Relaxed structures: F-43m AlSb(110) on R-3m NaScO2(10-14)

3 cells of AlSb(110) on 4 of NaScO2(10-14), with [001] along [1-210]; the film is strained by +2.4% and −1.0% in the plane and −0.7% along its normal. The learned potential PET-MAD placed the film on the substrate, for up to three pairs of terminations. DFT then relaxed up to 6 Å on each side of the interface, with the rest of the substrate held and the rest of the film rigid, and the same atoms of each slab alone.

The interface (33 Al, 32 Na, 64 O, 33 Sb and 32 Sc atoms), relaxed in r2SCAN+rVV10:
194
Lattice="6.31 0 0 0 12.9512 0 0 0 56" pbc="T T F"
Na 1.578 2.211 7.609
Na 4.733 2.211 7.609
O 3.153 4.053 7.645
O 6.308 4.053 7.645
Na 1.578 8.687 7.609
Na 4.733 8.687 7.609
O 3.153 10.529 7.645
O 6.308 10.529 7.645
Sc 1.576 5.35 7.839
Sc 4.731 5.35 7.839
Sc 1.576 11.825 7.839
Sc 4.731 11.825 7.839
O 0.001 0.351 7.866
O 3.156 0.351 7.866
O 0.001 6.827 7.866
O 3.156 6.827 7.866
O 1.577 5.541 9.864
O 4.732 5.541 9.864
O 1.577 12.017 9.864
O 4.732 12.017 9.864
Sc 3.154 0.523 9.958
Sc 6.309 0.523 9.958
Na 3.154 3.714 9.995
Na 6.309 3.714 9.995
Sc 3.154 6.999 9.958
Sc 6.309 6.999 9.958
Na 3.154 10.19 9.995
Na 6.309 10.19 9.995
O 1.578 1.916 10.116
O 4.733 1.916 10.116
O 1.578 8.392 10.116
O 4.733 8.392 10.116
O 0 0.598 12.101
O 3.155 0.598 12.101
O 0 7.073 12.101
O 3.155 7.073 12.101
Sc 1.577 2.028 12.229
Sc 4.732 2.028 12.229
Na 1.577 5.265 12.229
Na 4.732 5.265 12.229
Sc 1.577 8.503 12.229
Sc 4.732 8.503 12.229
Na 1.577 11.741 12.229
Na 4.732 11.741 12.229
O 0 3.458 12.357
O 3.155 3.458 12.357
O 0 9.933 12.357
O 3.155 9.933 12.357
O 1.577 2.135 14.359
O 4.732 2.135 14.359
O 1.577 8.61 14.359
O 4.732 8.61 14.359
Na 0 0.327 14.488
Na 3.155 0.327 14.488
Sc 0 3.565 14.488
Sc 3.155 3.565 14.488
Na 0 6.803 14.488
Na 3.155 6.803 14.488
Sc 0 10.04 14.488
Sc 3.155 10.04 14.488
O 1.577 4.995 14.616
O 4.732 4.995 14.616
O 1.577 11.47 14.616
O 4.732 11.47 14.616
O 0 3.672 16.618
O 3.155 3.672 16.618
O 0 10.147 16.618
O 3.155 10.147 16.618
Na 1.577 1.864 16.747
Na 4.732 1.864 16.747
Sc 1.577 5.102 16.747
Sc 4.732 5.102 16.747
Na 1.577 8.34 16.747
Na 4.732 8.34 16.747
Sc 1.577 11.577 16.747
Sc 4.732 11.577 16.747
O 0 0.056 16.875
O 3.155 0.056 16.875
O 0 6.532 16.875
O 3.155 6.532 16.875
O 1.577 5.209 18.877
O 4.732 5.209 18.877
O 1.577 11.685 18.877
O 4.732 11.685 18.877
Sc 0.004 0.163 18.996
Sc 3.149 0.164 18.993
Na 3.154 3.401 19.005
Na 6.309 3.401 19.001
Sc 3.157 6.639 19.004
Sc 6.308 6.641 19.006
Na 0.005 9.855 19.007
Na 3.152 9.853 19.014
O 1.577 1.589 19.142
O 4.732 1.599 19.139
O 1.581 8.041 19.144
O 4.73 8.045 19.14
O 3.161 0.288 21.112
O 6.301 0.289 21.109
O 0.004 6.709 21.131
Sc 4.727 1.661 21.246
Na 1.569 4.933 21.176
O 3.149 6.702 21.151
Na 1.589 11.411 21.236
Na 4.725 11.409 21.209
Sc 1.577 1.663 21.296
Na 4.734 4.936 21.298
Sc 1.575 8.12 21.305
Sc 4.738 8.13 21.289
O 0.011 9.57 21.349
O 3.15 9.561 21.373
O 3.128 3.13 21.478
O 0.021 3.156 21.463
O 4.757 1.767 23.345
O 4.747 8.319 23.348
O 1.549 1.791 23.363
O 1.565 8.29 23.388
Sc 0.001 9.79 23.378
Sc 3.172 9.789 23.433
Sc 6.243 3.175 23.504
O 1.576 11.09 23.536
O 4.754 11.097 23.456
Sc 3.216 3.12 23.551
O 4.694 4.508 23.62
Na 3.203 6.522 23.574
Na 6.303 12.874 23.62
Na 3.176 12.872 23.695
Na 6.165 6.534 23.979
O 1.468 4.359 24.503
Al 1.885 4.394 26.235
Sb 3.367 2.146 26.512
Sb 3.478 6.52 26.529
Sb 3.362 10.769 26.544
Al 2.087 0.004 27.222
Al 2.106 8.591 27.247
Sb 0.222 4.325 28.5
Al 4.849 2.268 28.692
Sb 0.016 0.027 28.803
Al 4.84 6.361 28.761
Sb 0.028 8.581 28.821
Al 4.833 10.769 28.757
Al 1.65 4.304 30.813
Al 1.709 0.023 30.911
Sb 3.292 2.187 30.882
Sb 3.269 6.435 30.916
Al 1.714 8.614 30.921
Sb 3.264 10.794 30.915
Al 4.852 2.155 33.055
Sb 0.12 4.314 33.055
Al 4.852 6.472 33.055
Sb 0.12 8.631 33.055
Al 4.852 10.789 33.055
Sb 0.12 12.948 33.055
Sb 3.275 2.155 35.22
Al 1.697 4.314 35.22
Sb 3.275 6.472 35.22
Al 1.697 8.631 35.22
Sb 3.275 10.789 35.22
Al 1.697 12.948 35.22
Al 4.852 2.155 37.385
Sb 0.12 4.314 37.385
Al 4.852 6.472 37.385
Sb 0.12 8.631 37.385
Al 4.852 10.789 37.385
Sb 0.12 12.948 37.385
Sb 3.275 2.155 39.549
Al 1.697 4.314 39.549
Sb 3.275 6.472 39.549
Al 1.697 8.631 39.549
Sb 3.275 10.789 39.549
Al 1.697 12.948 39.549
Al 4.852 2.155 41.714
Sb 0.12 4.314 41.714
Al 4.852 6.472 41.714
Sb 0.12 8.631 41.714
Al 4.852 10.789 41.714
Sb 0.12 12.948 41.714
Al 1.709 0.006 43.863
Sb 3.298 2.165 43.894
Al 1.709 4.324 43.863
Sb 3.298 6.482 43.894
Al 1.709 8.641 43.863
Sb 3.298 10.799 43.894
Sb 0.088 0.012 46.008
Sb 0.088 4.33 46.008
Sb 0.088 8.647 46.008
Al 4.817 2.172 46.13
Al 4.817 6.489 46.13
Al 4.817 10.806 46.13
Al 2.167 0.015 47.627
Al 2.167 4.332 47.627
Al 2.167 8.649 47.627
Sb 3.443 2.172 48.428
Sb 3.443 6.489 48.428
Sb 3.443 10.806 48.428

The strained slab of F-43m AlSb(110) alone (33 Al and 33 Sb atoms), relaxed in r2SCAN+rVV10:
66
Lattice="6.31 0 0 0 12.9512 0 0 0 35.84" pbc="T T F"
Sb 3.449 2.165 6.88
Sb 3.45 6.481 6.88
Sb 3.449 10.797 6.879
Al 2.171 0.006 7.678
Al 2.172 4.324 7.679
Al 2.172 8.64 7.68
Al 4.819 2.163 9.179
Al 4.819 6.481 9.179
Al 4.818 10.797 9.179
Sb 0.091 0.005 9.299
Sb 0.091 4.322 9.299
Sb 0.09 8.639 9.298
Sb 3.295 2.157 11.411
Al 1.709 4.316 11.443
Sb 3.296 6.474 11.411
Al 1.71 8.632 11.442
Sb 3.295 10.791 11.411
Al 1.709 12.95 11.442
Al 4.851 2.148 13.589
Sb 0.118 4.306 13.589
Al 4.851 6.465 13.589
Sb 0.118 8.623 13.589
Al 4.851 10.782 13.589
Sb 0.118 12.94 13.589
Sb 3.273 2.148 15.754
Al 1.696 4.306 15.754
Sb 3.273 6.465 15.754
Al 1.696 8.623 15.754
Sb 3.273 10.782 15.754
Al 1.696 12.94 15.754
Al 4.851 2.148 17.918
Sb 0.118 4.306 17.918
Al 4.851 6.465 17.918
Sb 0.118 8.623 17.918
Al 4.851 10.782 17.918
Sb 0.118 12.94 17.918
Sb 3.273 2.148 20.083
Al 1.696 4.306 20.083
Sb 3.273 6.465 20.083
Al 1.696 8.623 20.083
Sb 3.273 10.782 20.083
Al 1.696 12.94 20.083
Al 4.851 2.148 22.248
Sb 0.118 4.306 22.248
Al 4.851 6.465 22.248
Sb 0.118 8.623 22.248
Al 4.851 10.782 22.248
Sb 0.118 12.94 22.248
Al 1.708 -0.001 24.397
Sb 3.297 2.157 24.428
Al 1.708 4.316 24.397
Sb 3.297 6.474 24.428
Al 1.708 8.633 24.397
Sb 3.297 10.791 24.428
Sb 0.087 0.005 26.541
Sb 0.087 4.322 26.541
Sb 0.087 8.639 26.541
Al 4.815 2.164 26.663
Al 4.815 6.481 26.663
Al 4.815 10.798 26.663
Al 2.166 0.007 28.16
Al 2.166 4.324 28.16
Al 2.166 8.641 28.16
Sb 3.441 2.164 28.961
Sb 3.441 6.481 28.961
Sb 3.441 10.799 28.961
